Relaxed point defects in CdIn2SnAs4 (I-42m)

Each is one defect in a periodic cell, named by the atoms that it adds and removes. Nearby atoms may have rearranged, and its site needn't be the most stable one. Unless it was free, the lattice is the bulk crystal's, which may come from another functional.

One interstitial Sn atom (As24Cd6In12Sn7, charge +2), loosely relaxed in r2SCAN:
49
Lattice="3.0642 -9.1926 -6.0574 3.0642 9.1926 -6.0574 9.1926 -3.0642 6.0574" pbc="T T T"
Cd 6.149 0.018 -11.983
In 6.141 3.083 -9.053
In 6.146 -3.051 -9.048
In 9.217 -0.019 -9.02
As 4.651 -1.485 -7.559
As 7.679 1.546 -7.567
As 4.593 4.611 -7.558
As 7.674 -4.584 -7.542
As 10.755 -1.511 -7.503
Cd 3.103 -3.046 -6.115
Sn 6.171 0.028 -6.058
Sn 6.196 -6.086 -6.025
Cd 9.208 -3.063 -6.023
Sn 12.261 0.016 -6.008
Cd 9.149 3.036 -5.974
Cd 3.085 3.06 -6.045
Sn 6.082 6.091 -6.015
As 4.598 -4.629 -4.579
As 7.679 -7.601 -4.474
As 10.769 -4.619 -4.529
As 7.675 -1.491 -4.544
As 13.783 -1.486 -4.516
As 4.666 1.546 -4.548
As 10.76 1.551 -4.52
As 7.644 4.631 -4.51
As 4.643 7.642 -4.5
In 6.114 -3.049 -3.119
In 3.082 0.008 -3.129
In 12.287 -3.056 -3.007
In 9.231 0.002 -3.022
In 6.134 3.09 -2.983
In 9.021 -5.891 -2.789
As 4.433 -1.684 -1.645
As 10.88 4.757 -1.633
As 10.695 -7.668 -1.51
As 10.748 -1.524 -1.517
As 7.761 1.603 -1.48
As 1.714 1.414 -1.361
As 7.511 -4.416 -1.346
Cd 5.906 -0.17 -0.25
Sn 9.416 3.262 -0.12
Sn 9.224 -2.976 0.001
As 10.728 -4.557 1.423
As 7.714 -1.468 1.541
Sn 7.564 1.458 1.504
As 10.736 1.551 1.522
In 9.276 -6.105 2.988
In 6.093 -2.988 3.023
In 9.414 -0.144 3.258

One interstitial Sn atom (As24Cd6In12Sn7, charge +1, atomic moments summing to 0.6 μB), relaxed in r2SCAN:
49
Lattice="3.0642 -9.1926 -6.0574 3.0642 9.1926 -6.0574 9.1926 -3.0642 6.0574" pbc="T T T"
Cd 6.142 -0.001 -12.005
In 6.129 -3.103 -9.066
In 6.122 3.071 -9.052
In 9.21 -0.021 -9.038
As 4.661 -1.487 -7.595
As 7.669 1.537 -7.566
As 4.569 4.599 -7.555
As 7.665 -4.588 -7.522
As 10.75 -1.515 -7.508
Cd 3.134 -3.053 -6.146
Sn 6.159 0.017 -6.059
Sn 6.203 -6.083 -5.982
Cd 9.214 -3.067 -6.01
Sn 12.265 0.019 -6.016
Cd 3.053 3.049 -6.028
Cd 9.133 3.026 -5.96
Sn 6.071 6.087 -6.025
As 4.583 -4.62 -4.561
As 7.696 -7.599 -4.454
As 10.742 -4.649 -4.523
As 7.667 -1.497 -4.538
As 13.771 -1.507 -4.524
As 4.656 1.544 -4.545
As 10.753 1.536 -4.517
As 7.619 4.629 -4.507
As 4.622 7.617 -4.5
In 6.108 -3.05 -3.096
In 3.075 0.004 -3.118
In 12.252 -3.07 -3.021
In 9.209 0.006 -3.001
In 6.125 3.082 -2.966
In 9.013 -5.878 -2.769
As 10.937 4.832 -1.767
As 4.443 -1.667 -1.62
As 10.697 -7.667 -1.515
As 10.729 -1.541 -1.512
As 7.8 1.654 -1.461
As 7.489 -4.417 -1.312
As 1.747 1.399 -1.312
Cd 5.925 -0.128 -0.244
Sn 9.511 3.359 -0.146
Sn 9.217 -2.987 0.026
As 10.768 -4.575 1.397
As 7.722 -1.427 1.522
Sn 7.634 1.499 1.488
As 10.684 1.505 1.54
In 9.299 -6.107 2.951
In 6.091 -2.95 2.969
In 9.423 -0.182 3.302

One interstitial In atom (As24Cd6In13Sn6, charge +3), relaxed in r2SCAN:
49
Lattice="3.0642 -9.1926 -6.0574 3.0642 9.1926 -6.0574 9.1926 -3.0642 6.0574" pbc="T T T"
In 6.266 -2.996 -8.991
As 4.59 -1.551 -7.562
As 10.702 -1.45 -7.569
As 7.619 1.516 -7.581
As 4.618 4.636 -7.574
As 7.682 -4.639 -7.536
Cd 9.181 -3 -6.086
Sn 6.103 0.01 -6.095
Cd 9.182 3.013 -6.097
Cd 3.158 3.076 -6.075
Cd 3.058 -9.145 -6.036
Sn 6.161 -6.139 -6.017
Cd 3.111 -3.126 -6.034
Sn 6.125 6.125 -6.04
As 7.573 -1.534 -4.597
As 13.802 -1.451 -4.559
As 4.561 1.452 -4.552
As 10.769 1.554 -4.579
As 7.659 4.574 -4.584
As 4.611 7.665 -4.579
As 7.676 -7.649 -4.531
As 4.648 -4.631 -4.538
As 10.673 -4.512 -4.521
In 9.182 -0.006 -3.246
In 6.099 -9.157 -3.052
In 12.399 -3.095 -3.12
In 6.008 3.105 -3.148
In 3.083 -6.094 -3.009
In 9.208 -6.132 -3.03
In 6.132 -3.079 -3.024
In 3.05 -0.046 -2.991
In 12.247 3.059 -3.007
In 9.033 6.098 -2.951
As 10.754 4.681 -1.553
As 10.694 -7.641 -1.475
As 7.639 -4.643 -1.542
As 4.589 -1.589 -1.514
As 10.644 -1.619 -1.548
As 1.609 1.525 -1.462
As 7.733 1.617 -1.543
Sn 9.191 -9.177 0
Sn 9.207 -3.291 0.013
Cd 6.037 -0.019 -0.007
In 9.196 0.001 -0.002
Sn 9.186 3.298 -0.003
As 10.77 -4.671 1.541
As 7.751 -1.63 1.546
As 10.652 1.641 1.536
In 9.208 -0.001 3.239

As in place of one Cd atom (As25Cd5In12Sn6, charge +3), relaxed in r2SCAN:
48
Lattice="3.0642 -9.1926 -6.0574 3.0642 9.1926 -6.0574 9.1926 -3.0642 6.0574" pbc="T T T"
In 6.025 -3.068 -9.061
As 7.587 -4.64 -7.608
As 10.664 -1.544 -7.617
As 4.618 4.564 -7.579
As 4.595 -1.523 -7.524
As 7.627 1.517 -7.487
Cd 9.124 -3.086 -6.085
Cd 3.078 3.038 -6.052
Sn 6.112 -6.116 -5.985
Sn 6.092 -0.011 -5.994
As 7.668 -7.648 -4.571
As 10.698 -4.601 -4.566
As 13.835 -1.6 -4.621
As 4.523 7.714 -4.623
As 4.606 -4.583 -4.535
As 7.65 -1.521 -4.548
As 4.58 1.527 -4.497
As 10.778 1.493 -4.527
As 7.62 4.643 -4.526
In 6.104 -9.082 -3.017
In 3.16 -6.135 -3.009
In 9.167 -6.114 -3.022
In 12.243 -3.159 -3.019
In 6.162 -3.065 -3.016
In 3.066 -0.091 -3.035
In 9.209 -0.021 -3.038
In 6.13 3.061 -3.009
As 10.694 -7.667 -1.521
As 7.674 -4.585 -1.495
As 4.637 -1.52 -1.511
As 10.767 -1.536 -1.55
As 1.472 1.466 -1.451
As 7.766 1.609 -1.539
As 10.778 4.634 -1.443
Sn 9.151 -9.197 -0.088
Sn 3.099 -3.06 -0.088
Sn 9.236 -3.066 -0.051
Cd 12.245 -6.156 -0.003
Cd 6.148 -6.113 0.03
Cd 6.184 0.058 -0.038
As 12.246 6.12 -0.008
Sn 9.197 3.046 0.119
As 7.697 -1.552 1.431
As 10.717 -4.587 1.468
As 10.72 1.477 1.541
In 9.285 -6.138 3.012
In 6.135 -2.979 2.987
In 9.091 -0.02 3.026

Cd in place of one As atom (As23Cd7In12Sn6, charge +1, atomic moments summing to 1.1 μB), loosely relaxed in r2SCAN:
48
Lattice="3.0642 -9.1926 -6.0574 3.0642 9.1926 -6.0574 9.1926 -3.0642 6.0574" pbc="T T T"
In 6.122 -3.036 -9.099
As 7.629 -4.6 -7.596
As 10.748 -1.627 -7.594
As 4.615 -1.493 -7.571
Cd 7.662 1.497 -7.642
As 4.521 4.611 -7.579
Sn 6.109 -6.129 -6.115
Sn 6.069 6.108 -6.102
Cd 9.141 -3.077 -6.046
Sn 6.058 -0.046 -5.917
As 7.707 -7.628 -4.678
As 4.595 -4.583 -4.646
As 10.737 -4.595 -4.568
As 13.757 -1.52 -4.565
As 10.722 1.388 -4.564
As 7.554 4.545 -4.599
As 7.606 -1.584 -4.496
As 4.517 1.487 -4.491
As 4.638 7.666 -4.548
In 6.348 -9.242 -3.127
In 9.203 -6.144 -3.088
In 2.981 -5.999 -3.12
In 12.196 3.038 -3.056
In 9.186 6.039 -3.077
In 6.045 -3.109 -3.022
In 12.245 -3.057 -3.025
In 9.147 -0.062 -2.999
In 2.97 -0.039 -3
In 6.075 3.015 -3.009
As 10.678 -7.695 -1.556
As 7.685 -4.594 -1.572
As 4.534 -1.57 -1.523
As 10.699 -1.568 -1.494
As 1.487 1.546 -1.517
As 7.679 1.544 -1.527
As 10.699 4.556 -1.515
Sn 9.188 -9.254 -0.072
Cd 12.202 -6.116 -0.066
Cd 6.157 -0.057 -0.08
Sn 9.178 -3.077 0.003
Cd 12.222 -0.012 0.023
Sn 9.178 3.059 0.003
Cd 12.238 6.113 0.001
Cd 6.362 -5.974 0.183
As 10.667 -4.624 1.489
As 7.642 -1.581 1.49
As 10.696 1.556 1.507
In 9.168 -0.009 2.993

Cd in place of one As atom (As23Cd7In12Sn6, charge -1, atomic moments summing to 1 μB), relaxed in r2SCAN:
48
Lattice="3.0642 -9.1926 -6.0574 3.0642 9.1926 -6.0574 9.1926 -3.0642 6.0574" pbc="T T T"
Cd 6.108 -0.023 -12.049
In 6.112 -2.996 -9.063
As 7.648 -4.585 -7.597
As 10.708 -1.54 -7.619
Cd 7.698 1.581 -7.552
As 4.605 4.585 -7.587
As 4.603 -1.491 -7.511
Sn 6.135 -6.105 -6.104
Sn 12.236 -0.049 -6.106
Cd 9.165 -3.036 -6.049
Sn 6.14 0.042 -5.957
Cd 3.101 3.062 -6.017
Sn 6.089 6.095 -6.047
As 7.747 -7.619 -4.7
As 4.624 -4.527 -4.665
As 10.769 -4.565 -4.561
As 7.614 4.556 -4.554
As 7.596 -1.588 -4.481
As 13.776 -1.478 -4.547
As 4.511 1.449 -4.454
As 10.74 1.44 -4.543
As 4.655 7.664 -4.525
In 6.238 -9.091 -3.119
In 9.214 -6.119 -3.091
In 3.118 -6.03 -3.129
In 6.106 -3.124 -2.99
In 12.305 -3.042 -3.004
In 9.18 -0.07 -3.03
In 2.979 -0.039 -2.956
In 6.076 3.019 -3.026
In 12.216 3.021 -3.021
In 9.168 6.083 -3.04
As 10.674 -7.697 -1.554
As 7.724 -4.603 -1.512
As 4.552 -1.597 -1.497
As 10.747 -1.532 -1.488
As 1.485 1.546 -1.471
As 7.708 1.545 -1.541
As 10.715 4.579 -1.5
Cd 12.182 -6.104 -0.085
Cd 6.188 -0.059 -0.091
Sn 9.222 -3.064 -0.006
Sn 9.19 3.069 0.003
Cd 6.276 -6.045 0.101
As 10.674 -4.622 1.522
As 7.669 -1.581 1.5
As 10.724 1.569 1.512
In 9.191 -0.004 3.007

Cd in place of one As atom (As23Cd7In12Sn6, charge -3), relaxed in r2SCAN:
48
Lattice="3.0642 -9.1926 -6.0574 3.0642 9.1926 -6.0574 9.1926 -3.0642 6.0574" pbc="T T T"
Cd 6.1 -0.023 -11.973
In 6.108 -2.989 -9.083
As 7.609 -4.627 -7.607
As 10.766 -1.623 -7.646
Cd 7.584 1.511 -7.617
As 4.533 4.68 -7.6
As 4.548 -1.529 -7.524
Sn 6.095 -6.139 -6.083
Cd 9.151 -3.053 -6.101
Sn 12.208 -0.108 -6.084
Cd 3.117 3.063 -6.063
Sn 6.123 -0.001 -5.992
Sn 6.038 6.096 -6.009
As 7.721 -7.656 -4.691
As 4.572 -4.534 -4.68
As 10.771 -4.568 -4.578
As 10.699 1.483 -4.595
As 7.644 4.508 -4.606
As 7.589 -1.613 -4.495
As 13.83 -1.416 -4.505
As 4.497 1.423 -4.474
As 4.685 7.717 -4.454
In 9.199 -6.125 -3.127
In 9.19 -0.052 -3.082
In 6.078 3.02 -3.067
In 9.176 6.025 -3.071
In 3.124 -5.98 -2.975
In 6.089 -3.155 -3.021
In 12.339 -3.022 -3.046
In 2.958 -0.067 -2.977
In 12.145 3.045 -3.033
In 6.258 -9.077 -2.946
As 10.619 -7.74 -1.582
As 7.697 1.529 -1.56
As 7.692 -4.643 -1.528
As 4.532 -1.629 -1.51
As 10.751 -1.525 -1.537
As 1.454 1.514 -1.479
As 10.712 4.597 -1.462
Cd 6.155 -6.171 -0.062
Cd 12.127 -6.148 -0.121
Sn 9.214 -3.075 -0.068
Cd 6.152 -0.064 -0.114
Sn 9.182 3.054 -0.013
As 10.639 -4.636 1.491
As 7.657 -1.607 1.46
As 10.715 1.55 1.501
In 9.165 -0.026 2.99

Cd in place of one As atom (As23Cd7In12Sn6, charge -2, atomic moments summing to 0.5 μB), relaxed in r2SCAN:
48
Lattice="3.0642 -9.1926 -6.0574 3.0642 9.1926 -6.0574 9.1926 -3.0642 6.0574" pbc="T T T"
Cd 6.092 -0.02 -12.043
In 6.117 -2.96 -9.062
As 10.724 -1.587 -7.676
As 7.64 -4.573 -7.601
As 4.636 4.587 -7.577
As 4.592 -1.472 -7.51
Cd 7.71 1.56 -7.535
Sn 6.116 -6.085 -6.102
Cd 9.159 -3.01 -6.065
Sn 12.187 -0.063 -6.138
Sn 6.144 0.061 -5.957
Cd 3.108 3.089 -6.02
Sn 6.076 6.106 -6.025
As 7.744 -7.604 -4.717
As 4.571 -4.557 -4.651
As 10.763 -4.549 -4.566
As 13.744 -1.454 -4.597
As 7.646 4.541 -4.587
As 7.578 -1.593 -4.467
As 10.773 1.447 -4.508
As 4.669 7.722 -4.497
As 4.513 1.463 -4.447
In 6.275 -9.048 -3.06
In 3.125 -6.162 -3.084
In 9.205 -6.104 -3.101
In 9.195 6.052 -3.055
In 6.086 -3.158 -3.002
In 12.317 -3.016 -3.024
In 9.187 -0.068 -3.037
In 2.984 -0.038 -2.956
In 6.092 3.044 -3.034
In 12.25 3.01 -2.975
As 10.653 -7.692 -1.56
As 7.708 -4.62 -1.499
As 4.552 -1.605 -1.498
As 10.757 -1.522 -1.485
As 1.48 1.547 -1.472
As 7.71 1.549 -1.543
As 10.723 4.57 -1.489
Cd 12.181 -6.108 -0.089
Cd 6.179 -0.055 -0.102
Sn 9.225 -3.068 -0.017
Sn 9.187 3.076 0.008
Cd 6.284 -6.141 0.079
As 10.673 -4.623 1.525
As 7.674 -1.578 1.49
As 10.723 1.584 1.525
In 9.181 0.003 3.011

Cd in place of one Sn atom (As24Cd7In12Sn5, charge -2), relaxed in r2SCAN:
48
Lattice="3.0642 -9.1926 -6.0574 3.0642 9.1926 -6.0574 9.1926 -3.0642 6.0574" pbc="T T T"
Cd 6.103 -0.009 -12.064
In 6.054 -3.056 -9.078
As 7.629 -4.576 -7.564
As 4.621 -1.507 -7.577
As 10.716 -1.518 -7.579
As 7.642 1.511 -7.576
As 4.627 4.597 -7.57
Sn 6.118 -6.099 -6.058
Sn 12.241 -0.017 -6.051
Cd 9.169 3.027 -6.093
Cd 9.158 -3.041 -6.016
Cd 6.137 -0.006 -6.044
Cd 3.119 3.038 -6.007
As 7.664 -7.648 -4.599
As 4.614 -4.562 -4.565
As 10.731 -4.622 -4.586
As 7.655 -1.517 -4.537
As 13.756 -1.504 -4.517
As 4.619 1.502 -4.534
As 10.726 1.497 -4.538
As 7.632 4.585 -4.549
As 4.617 7.632 -4.527
In 6.115 -9.125 -3.024
In 3.14 -6.129 -3.023
In 9.185 -6.125 -3.044
In 6.203 -3.056 -3.034
In 12.267 -3.134 -3.014
In 9.202 -0.09 -3.027
In 3.072 0.066 -3.026
In 12.265 3.048 -3.029
In 6.05 3.051 -3.029
In 9.172 6.119 -3.032
As 7.692 1.544 -1.559
As 10.686 -7.685 -1.51
As 7.693 -4.601 -1.474
As 4.577 -1.561 -1.534
As 10.766 -1.561 -1.484
As 1.51 1.545 -1.47
As 10.71 4.574 -1.508
Cd 12.269 -6.095 -0.075
Cd 6.146 -0.005 -0.057
Sn 3.066 -3.059 0.005
Sn 9.224 -3.067 0.007
Sn 9.178 3.041 -0.011
As 10.729 -4.585 1.524
As 7.672 -1.557 1.5
As 10.699 1.522 1.475
In 9.185 0 3.034

Cd in place of one Sn atom (As24Cd7In12Sn5, charge -1, atomic moments summing to 0.6 μB), relaxed in r2SCAN:
48
Lattice="3.0642 -9.1926 -6.0574 3.0642 9.1926 -6.0574 9.1926 -3.0642 6.0574" pbc="T T T"
Cd 6.107 -0.008 -12.062
In 6.059 -3.05 -9.091
As 7.622 -4.571 -7.564
As 4.601 -1.522 -7.575
As 10.715 -1.516 -7.581
As 7.653 1.516 -7.57
As 4.627 4.589 -7.563
Sn 6.118 -6.102 -6.062
Cd 6.13 -0.006 -6.094
Sn 12.244 -0.016 -6.061
Cd 9.175 3.034 -6.091
Cd 9.154 -3.026 -6.039
Cd 3.124 3.031 -6.02
Sn 6.126 6.129 -6.049
As 7.661 -7.648 -4.6
As 4.614 -4.568 -4.562
As 10.724 -4.616 -4.586
As 7.638 -1.506 -4.511
As 13.759 -1.5 -4.519
As 4.631 1.486 -4.508
As 10.736 1.502 -4.54
As 7.636 4.586 -4.547
As 4.616 7.636 -4.526
In 9.184 -6.13 -3.052
In 6.117 -9.125 -3.034
In 3.138 -6.131 -3.027
In 6.183 -3.065 -3.021
In 12.268 -3.126 -3.031
In 9.213 -0.064 -3.027
In 3.063 0.049 -3.011
In 12.265 3.049 -3.027
In 6.07 3.063 -3.024
In 9.175 6.118 -3.035
As 10.69 -7.682 -1.512
As 7.698 -4.606 -1.476
As 4.576 -1.562 -1.516
As 10.767 -1.566 -1.483
As 1.507 1.546 -1.47
As 7.687 1.54 -1.546
As 10.716 4.582 -1.506
Cd 12.259 -6.104 -0.063
Sn 9.222 -3.07 0.008
Cd 6.146 -0.009 -0.045
Sn 9.184 3.047 -0.027
As 10.728 -4.589 1.529
As 7.672 -1.559 1.502
As 10.701 1.519 1.48
In 9.183 -0.005 3.03

Cd in place of one In atom (As24Cd7In11Sn6, charge -1), relaxed in r2SCAN:
48
Lattice="3.0642 -9.1926 -6.0574 3.0642 9.1926 -6.0574 9.1926 -3.0642 6.0574" pbc="T T T"
In 6.128 -3.05 -9.091
In 9.174 0.011 -9.052
As 7.657 -4.612 -7.587
As 4.613 -1.507 -7.57
As 10.739 -1.524 -7.581
As 7.639 1.519 -7.567
As 4.622 4.611 -7.57
Sn 6.127 -6.099 -6.053
Cd 3.097 -3.07 -6.051
Cd 9.195 -3.066 -6.065
Cd 15.289 -3.051 -6.055
Sn 6.162 0.001 -6.063
Cd 9.194 3.024 -6.067
Cd 3.079 3.089 -6.069
Sn 6.096 6.129 -6.06
Sn 12.259 -0.031 -6.046
As 7.632 -7.652 -4.555
As 4.619 1.509 -4.563
As 7.649 4.611 -4.577
As 4.609 7.666 -4.551
As 4.615 -4.621 -4.55
As 10.728 -4.624 -4.544
As 7.657 -1.525 -4.539
As 13.774 -1.511 -4.548
As 10.76 1.514 -4.544
In 12.269 -3.056 -3.055
Cd 3.065 -6.128 -3.03
In 9.178 -6.144 -3.022
In 6.117 -3.078 -3.047
In 3.068 0.003 -3.03
In 9.21 -0.003 -3.028
In 6.137 3.064 -3.046
In 12.271 3.051 -2.996
In 9.184 6.122 -3.041
As 10.703 -7.676 -1.493
As 7.668 -4.586 -1.506
As 4.579 -1.557 -1.51
As 10.722 -1.554 -1.503
As 1.552 1.547 -1.504
As 7.676 1.542 -1.516
As 10.7 4.58 -1.518
Sn 9.196 -3.07 0.002
Cd 6.119 0 -0.006
Sn 9.187 3.065 0.003
As 10.711 -4.59 1.508
As 7.678 -1.546 1.504
As 10.703 1.544 1.511
In 9.187 0.003 3.047

In in place of one As atom (As23Cd6In13Sn6, charge -2), relaxed in r2SCAN:
48
Lattice="3.0642 -9.1926 -6.0574 3.0642 9.1926 -6.0574 9.1926 -3.0642 6.0574" pbc="T T T"
Cd 6.11 -0.012 -12.055
In 6.122 -3.021 -9.083
As 7.632 -4.612 -7.578
As 10.746 -1.576 -7.624
In 7.729 1.617 -7.572
As 4.578 4.643 -7.596
As 4.586 -1.521 -7.544
Cd 9.181 -3.053 -6.067
Sn 12.2 -0.039 -6.098
Sn 6.106 6.087 -6.056
Sn 6.118 -6.118 -6.05
Sn 6.156 0.011 -6.028
Cd 3.119 3.071 -6.043
As 7.693 -7.665 -4.631
As 4.584 -4.558 -4.613
As 10.752 -4.597 -4.553
As 13.758 -1.466 -4.583
As 4.645 7.634 -4.564
As 7.609 -1.583 -4.504
As 4.563 1.457 -4.497
As 10.763 1.505 -4.531
As 7.65 4.607 -4.523
In 9.179 -6.134 -3.067
In 9.202 -0.037 -3.065
In 6.157 -9.195 -3.042
In 3.044 -6.084 -3.046
In 6.12 -3.129 -3
In 12.31 -3.046 -3.04
In 3.023 -0.017 -2.978
In 6.101 3.047 -3.042
In 12.23 3.073 -3.007
As 10.665 -7.695 -1.535
As 7.716 -4.596 -1.476
As 4.575 -1.585 -1.501
As 10.766 -1.515 -1.521
As 1.506 1.544 -1.476
As 7.705 1.542 -1.55
As 10.711 4.587 -1.485
Cd 12.204 -6.121 -0.061
Cd 6.165 -0.016 -0.062
Sn 9.244 -3.04 -0.032
Sn 9.187 3.06 0.001
Cd 6.195 -6.083 0.08
As 10.693 -4.59 1.512
As 7.69 -1.563 1.485
As 10.718 1.548 1.507
In 6.148 -3.083 3.03
In 9.185 0.001 3.026

In in place of one As atom (As23Cd6In13Sn6, charge -1, atomic moments summing to 0.5 μB), loosely relaxed in r2SCAN:
48
Lattice="3.0642 -9.1926 -6.0574 3.0642 9.1926 -6.0574 9.1926 -3.0642 6.0574" pbc="T T T"
Cd 6.109 -0.003 -12.06
In 6.124 -3.011 -9.073
As 7.636 -4.601 -7.585
As 10.759 -1.603 -7.614
In 7.714 1.581 -7.586
As 4.577 4.633 -7.574
As 4.599 -1.497 -7.544
Sn 6.11 -6.106 -6.074
Cd 9.163 -3.053 -6.054
Sn 12.22 -0.041 -6.113
Sn 6.085 6.124 -6.056
Sn 6.133 0.009 -5.984
Cd 3.095 3.07 -6.032
As 7.721 -7.629 -4.67
As 4.575 -4.558 -4.632
As 10.756 -4.584 -4.562
As 13.747 -1.469 -4.575
As 7.611 4.577 -4.565
As 7.597 -1.59 -4.492
As 4.543 1.463 -4.487
As 10.759 1.454 -4.522
As 4.655 7.686 -4.515
In 6.296 -9.163 -3.053
In 3.046 -6.078 -3.068
In 9.203 -6.126 -3.079
In 9.21 6.07 -3.056
In 6.089 -3.132 -3.008
In 12.294 -3.043 -3.031
In 9.18 -0.064 -3.038
In 3.008 -0.023 -2.978
In 6.087 3.032 -3.028
In 12.231 3.054 -3.006
As 10.674 -7.689 -1.543
As 7.722 -4.584 -1.512
As 4.562 -1.581 -1.505
As 10.747 -1.533 -1.499
As 1.501 1.545 -1.482
As 7.707 1.547 -1.546
As 10.716 4.577 -1.487
Cd 12.202 -6.102 -0.069
Cd 6.17 -0.03 -0.084
Sn 9.225 -3.05 -0.005
Sn 9.189 3.062 0.006
Cd 6.291 -6.058 0.108
As 10.685 -4.602 1.515
As 7.673 -1.561 1.489
As 10.719 1.561 1.516
In 9.186 -0.001 3.019

In in place of one Cd atom (As24Cd5In13Sn6, charge +1), relaxed in r2SCAN:
48
Lattice="3.0642 -9.1926 -6.0574 3.0642 9.1926 -6.0574 9.1926 -3.0642 6.0574" pbc="T T T"
In 6.094 -3.076 -9.072
As 7.631 -4.621 -7.573
As 4.609 -1.52 -7.556
As 10.721 -1.527 -7.576
As 4.611 4.593 -7.569
As 7.645 1.516 -7.546
Cd 9.173 -3.068 -6.064
Cd 3.067 3.05 -6.06
Sn 6.128 -6.124 -6.031
Sn 6.123 -0.002 -6.04
As 7.654 -7.651 -4.557
As 10.73 -4.609 -4.559
As 7.645 -1.521 -4.551
As 4.609 -4.604 -4.548
As 13.773 -1.525 -4.549
As 4.606 1.517 -4.541
As 10.748 1.507 -4.55
As 7.638 4.614 -4.547
As 4.607 7.641 -4.546
In 6.13 -9.161 -3.017
In 3.095 -6.128 -3.018
In 9.185 -6.122 -3.028
In 6.136 -3.065 -3.022
In 12.243 -3.097 -3.013
In 3.07 -0.03 -3.041
In 9.196 -0.008 -3.032
In 6.126 3.062 -3.021
As 10.706 -7.672 -1.512
As 7.673 -4.586 -1.507
As 4.592 -1.542 -1.51
As 10.719 -1.548 -1.517
As 1.543 1.54 -1.515
As 7.693 1.555 -1.519
As 10.712 4.575 -1.521
Sn 9.181 -9.192 -0.024
Cd 6.135 -6.124 0.007
Cd 12.255 -6.135 -0.004
Sn 3.074 -3.07 -0.024
Sn 9.196 -3.065 -0.01
Cd 6.141 0.012 -0.015
Sn 9.188 3.055 0.027
In 12.253 6.123 -0.005
As 10.709 -4.586 1.492
As 7.679 -1.548 1.488
As 10.713 1.527 1.507
In 9.224 -6.145 3.015
In 6.121 -3.038 3.01
In 9.16 0.004 3.022

Sn in place of one In atom (As64Cd16In31Sn17, charge +1), relaxed in r2SCAN:
128
Lattice="0 -12.2567 -12.1149 -12.2567 0 -12.1149 12.2567 0 -12.1149" pbc="T T T"
Sn 0 -9.196 -33.314
As 1.527 -10.739 -31.794
Cd -3.081 -9.221 -30.269
As 4.611 -10.751 -28.786
As -1.515 -10.737 -28.767
As 1.516 -7.651 -28.767
In 3.065 -12.25 -27.25
In -0.001 -9.192 -27.236
In -3.064 -6.13 -27.249
As -4.585 -10.707 -25.735
As 1.543 -10.714 -25.728
As 7.675 -10.723 -25.735
As -1.545 -7.67 -25.729
As 4.584 -7.678 -25.737
As 1.54 -4.587 -25.737
Sn -9.179 -9.226 -24.256
Cd -0.004 -12.254 -24.22
Sn -3.061 -9.194 -24.231
Sn 3.061 -9.191 -24.232
Cd -6.121 -6.125 -24.225
Cd 0.001 -6.13 -24.219
Cd 6.119 -6.124 -24.231
Sn -3.059 -3.071 -24.231
As -7.663 -10.705 -22.72
As -1.547 -10.705 -22.719
As 4.572 -10.711 -22.725
As 10.711 -10.71 -22.728
As -4.574 -7.674 -22.726
As 1.546 -7.68 -22.722
As 7.662 -7.683 -22.721
As -1.547 -4.584 -22.719
As 4.579 -4.581 -22.718
As 1.549 -1.565 -22.722
In -3.062 -12.252 -21.204
In 3.059 -12.254 -21.199
In -6.109 -9.188 -21.201
In -0.001 -9.191 -21.2
In 6.106 -9.196 -21.201
In -9.18 -6.109 -21.174
In -3.062 -6.131 -21.199
In 3.059 -6.132 -21.204
In 0.003 -3.081 -21.199
In -3.08 -0.018 -21.168
As -4.602 -10.735 -19.682
As 1.518 -10.735 -19.683
As 7.635 -10.734 -19.683
As 10.732 -7.65 -19.678
As -7.639 -7.649 -19.686
As -1.521 -7.649 -19.682
As 4.599 -7.648 -19.681
As -4.608 -4.608 -19.685
As 1.523 -4.615 -19.677
As 7.652 -4.612 -19.668
As -1.519 -1.533 -19.679
As 4.603 -1.52 -19.669
Sn -6.118 -12.254 -18.182
Sn 0.002 -12.253 -18.183
Cd -9.178 -9.163 -18.158
Cd -3.062 -9.189 -18.17
Cd 3.059 -9.195 -18.17
Sn -12.228 -6.116 -18.16
Sn -6.124 -6.123 -18.177
Sn -0.002 -6.132 -18.183
Sn 6.117 -6.133 -18.18
Cd -9.19 -3.057 -18.162
Cd -3.072 -3.073 -18.16
Cd 3.062 -3.073 -18.164
Sn -0.029 -0.014 -18.16
As -1.517 -10.743 -16.673
As 4.61 -10.74 -16.667
As -4.614 -7.645 -16.668
As 1.516 -7.641 -16.672
As 7.645 -7.635 -16.666
As -7.647 -4.615 -16.668
As -1.512 -4.616 -16.667
As 4.615 -4.615 -16.66
As 10.73 -4.619 -16.669
As -4.612 -1.515 -16.665
As 1.526 -1.509 -16.666
As 7.641 -1.513 -16.66
In -3.06 -12.255 -15.151
In -0.001 -9.192 -15.165
In -3.072 -6.122 -15.152
In -9.189 -0.006 -15.15
In -6.13 -9.193 -15.145
In 6.126 -9.193 -15.143
In -9.186 -6.124 -15.137
In 3.057 -6.127 -15.149
In -6.13 -3.065 -15.146
In -0.002 -3.064 -15.144
In 6.128 -3.063 -15.142
In -3.072 -0.003 -15.135
As 1.536 -10.714 -13.638
As -1.541 -7.672 -13.638
As 4.579 -7.661 -13.618
As -4.588 -4.584 -13.623
As 1.548 -4.585 -13.617
As 7.673 -4.578 -13.624
As -7.672 -1.545 -13.624
As -1.542 -1.542 -13.622
As 4.585 -1.546 -13.626
As 10.706 -1.542 -13.62
Sn -3.079 -9.164 -12.14
Cd -0.035 -6.111 -12.123
Sn -9.187 -3.073 -12.127
Sn -3.071 -3.058 -12.127
Sn 3.061 -3.054 -12.119
Cd -12.228 -0.016 -12.124
Cd -6.122 -0.005 -12.117
Cd 6.121 0 -12.108
As 1.543 -7.678 -10.615
As -1.55 -4.565 -10.603
As 4.576 -4.582 -10.618
As -4.58 -1.549 -10.604
As 1.546 -1.544 -10.607
As 7.68 -1.545 -10.616
In -3.085 -6.113 -9.117
In -6.128 -3.065 -9.086
In 6.127 -3.063 -9.087
In -0.007 -3.043 -9.084
In -9.172 -0.021 -9.119
As 1.515 -4.596 -7.568
As -1.526 -1.511 -7.561
As 4.604 -1.519 -7.569
Sn 6.121 -0.006 -6.059
Cd -3.065 -3.056 -6.05
As 1.511 -1.513 -4.551
In 0.001 -3.065 -3.03
